Relaxed structures from a DFT study of Ta at the (11-23)[1-100] symmetric tilt grain boundary in hcp Ru

They can include metastable forms and reference structures, such as a clean host or a free molecule. Learned potentials proposed many of the starting structures, and made any amorphous part.

A slab (Ru155Ta, net moment 1 μB), relaxed in r2SCAN with the first 21 atoms held:
156
Lattice="7.0255 -5.8839 0 7.0255 5.8839 0 0 0 37.92" pbc="T T F"
Ru 7.97 -4.627 17.519
Ru 5.629 1.257 17.519
Ru 10.313 1.257 17.519
Ru 7.13 -2.144 17.993
Ru 4.789 3.74 17.993
Ru 9.473 3.74 17.993
Ru 3.472 0.247 18.628
Ru 8.156 0.247 18.628
Ru 12.84 0.247 18.628
Ru 4.683 -3.158 19.201
Ru 9.366 -3.158 19.201
Ru 7.024 2.726 19.201
Ru 1.205 0.25 19.782
Ru 5.889 0.25 19.782
Ru 10.573 0.25 19.782
Ru 6.915 -2.14 20.409
Ru 4.573 3.744 20.409
Ru 9.257 3.744 20.409
Ru 6.074 -4.626 20.891
Ru 3.732 1.258 20.891
Ru 8.415 1.258 20.891
Ta 7.237 -2.71 6.483
Ru 4.861 3.13 6.488
Ru 9.532 3.111 6.497
Ru 3.276 -0.31 6.933
Ru 8.005 -0.273 6.889
Ru 12.634 -0.316 6.941
Ru 4.845 -3.722 7.34
Ru 9.585 -3.692 7.344
Ru 7.211 2.219 7.359
Ru 5.595 -1.218 7.792
Ru 10.273 -1.211 7.767
Ru 7.949 4.668 7.772
Ru 7.209 -4.632 8.233
Ru 4.89 1.266 8.26
Ru 9.557 1.284 8.296
Ru 3.309 -2.146 8.793
Ru 7.983 -2.15 8.79
Ru 5.648 3.715 8.799
Ru 2.501 0.329 9.247
Ru 7.188 0.323 9.23
Ru 11.862 0.313 9.256
Ru 5.633 -3.089 9.724
Ru 10.319 -3.072 9.741
Ru 7.974 2.812 9.746
Ru 9.556 -0.595 10.247
Ru 7.204 5.276 10.242
Ru 4.873 -0.606 10.255
Ru 7.969 -4.011 10.736
Ru 5.634 1.866 10.744
Ru 10.317 1.867 10.75
Ru 2.514 -1.547 11.229
Ru 7.184 -1.536 11.237
Ru 11.876 -1.548 11.232
Ru 3.294 0.929 11.7
Ru 7.98 0.931 11.7
Ru 12.669 0.923 11.703
Ru 4.858 -2.478 12.195
Ru 9.538 -2.477 12.195
Ru 7.198 3.408 12.189
Ru 0.956 0.011 12.698
Ru 5.64 0.01 12.698
Ru 10.324 0.012 12.704
Ru 7.193 -3.399 13.186
Ru 4.85 2.48 13.188
Ru 9.536 2.483 13.184
Ru 3.294 -0.927 13.672
Ru 7.979 -0.926 13.674
Ru 12.662 -0.923 13.673
Ru 2.521 1.546 14.16
Ru 7.202 1.544 14.165
Ru 11.887 1.545 14.162
Ru 5.639 -1.875 14.659
Ru 10.322 -1.874 14.659
Ru 7.98 4.011 14.658
Ru 7.19 -5.272 15.128
Ru 4.847 0.612 15.127
Ru 9.53 0.611 15.129
Ru 7.988 -2.78 15.605
Ru 5.646 3.104 15.607
Ru 10.33 3.106 15.606
Ru 2.513 -0.326 16.123
Ru 7.196 -0.327 16.122
Ru 11.88 -0.327 16.123
Ru 5.648 -3.754 16.64
Ru 3.306 2.13 16.642
Ru 7.989 2.131 16.642
Ru 4.847 -1.287 17.171
Ru 9.532 -1.286 17.17
Ru 7.191 4.599 17.172
Ru 4.514 -1.284 21.236
Ru 9.197 -1.284 21.236
Ru 6.855 4.6 21.235
Ru 8.396 -3.751 21.764
Ru 6.054 2.133 21.764
Ru 10.738 2.133 21.764
Ru 2.165 -0.325 22.285
Ru 6.849 -0.325 22.285
Ru 11.532 -0.325 22.285
Ru 6.061 -2.779 22.797
Ru 3.719 3.105 22.797
Ru 8.402 3.105 22.797
Ru 6.857 -5.274 23.284
Ru 4.515 0.61 23.284
Ru 9.199 0.61 23.284
Ru 3.724 -1.869 23.748
Ru 8.408 -1.869 23.748
Ru 6.066 4.015 23.748
Ru 2.16 1.55 24.238
Ru 6.844 1.55 24.238
Ru 11.527 1.55 24.238
Ru 1.384 -0.917 24.731
Ru 6.068 -0.917 24.731
Ru 10.752 -0.917 24.731
Ru 6.853 -3.392 25.218
Ru 4.511 2.492 25.218
Ru 9.194 2.492 25.218
Ru 3.724 0.007 25.717
Ru 8.407 0.007 25.717
Ru 13.091 0.007 25.717
Ru 4.51 -2.477 26.212
Ru 9.194 -2.477 26.213
Ru 6.852 3.407 26.213
Ru 1.381 0.932 26.687
Ru 6.065 0.932 26.687
Ru 10.749 0.932 26.687
Ru 2.16 -1.534 27.176
Ru 6.843 -1.534 27.176
Ru 11.527 -1.534 27.176
Ru 6.079 -4.006 27.674
Ru 3.737 1.878 27.674
Ru 8.421 1.878 27.674
Ru 4.506 -0.596 28.172
Ru 9.189 -0.596 28.172
Ru 6.848 5.287 28.173
Ru 3.713 -3.075 28.661
Ru 8.397 -3.075 28.661
Ru 6.055 2.809 28.661
Ru 2.178 0.325 29.123
Ru 6.861 0.325 29.123
Ru 11.545 0.325 29.123
Ru 6.091 -2.137 29.664
Ru 10.775 -2.137 29.664
Ru 8.433 3.747 29.664
Ru 6.817 -4.616 30.136
Ru 4.475 1.268 30.136
Ru 9.158 1.268 30.136
Ru 3.74 -1.195 30.556
Ru 8.424 -1.195 30.556
Ru 6.082 4.689 30.556
Ru 4.489 -3.706 30.973
Ru 9.173 -3.706 30.973
Ru 6.831 2.178 30.973
Ru 1.385 -0.273 31.426
Ru 6.068 -0.273 31.426
Ru 10.752 -0.273 31.426
